Relaxed surfaces of SrSbCs (P4/nmm)

Miller indices refer to the conventional cell with roughly a = 5.5 Å, c = 8.7 Å. A slab's termination, or an adsorbate's site, needn't be the most stable one. Unless it was free, the lattice is the bulk crystal's, which may come from another functional.

A (001) slab (4 Cs, 4 Sb and 4 Sr atoms), relaxed in r2SCAN+rVV10:
12
Lattice="5.5609 0 0 0 5.5609 0 0 0 31.4804" pbc="T T F"
Cs 4.171 4.171 7.986
Sb 1.39 1.39 9.464
Sr 4.171 1.39 11.272
Sr 1.39 4.171 11.272
Sb 4.171 4.171 13.053
Cs 1.39 1.39 14.588
Cs 4.171 4.171 16.892
Sb 1.39 1.39 18.428
Sr 4.171 1.39 20.209
Sr 1.39 4.171 20.209
Sb 4.171 4.171 22.017
Cs 1.39 1.39 23.494

A (001) slab (6 Cs, 6 Sb and 6 Sr atoms), relaxed in r2SCAN+rVV10 with the first 6 atoms held:
18
Lattice="5.5609 0 0 0 5.5609 0 0 0 40.1631" pbc="T T F"
Cs 4.171 4.171 16.873
Sb 1.39 1.39 18.343
Sr 4.171 1.39 20.082
Sr 1.39 4.171 20.082
Sb 4.171 4.171 21.82
Cs 1.39 1.39 23.29
Cs 4.171 4.171 7.941
Sb 1.39 1.39 9.418
Sr 4.171 1.39 11.225
Sr 1.39 4.171 11.225
Sb 4.171 4.171 13.008
Cs 1.39 1.39 14.522
Cs 4.171 4.171 25.641
Sb 1.39 1.39 27.155
Sr 4.171 1.39 28.938
Sr 1.39 4.171 28.938
Sb 4.171 4.171 30.745
Cs 1.39 1.39 32.222
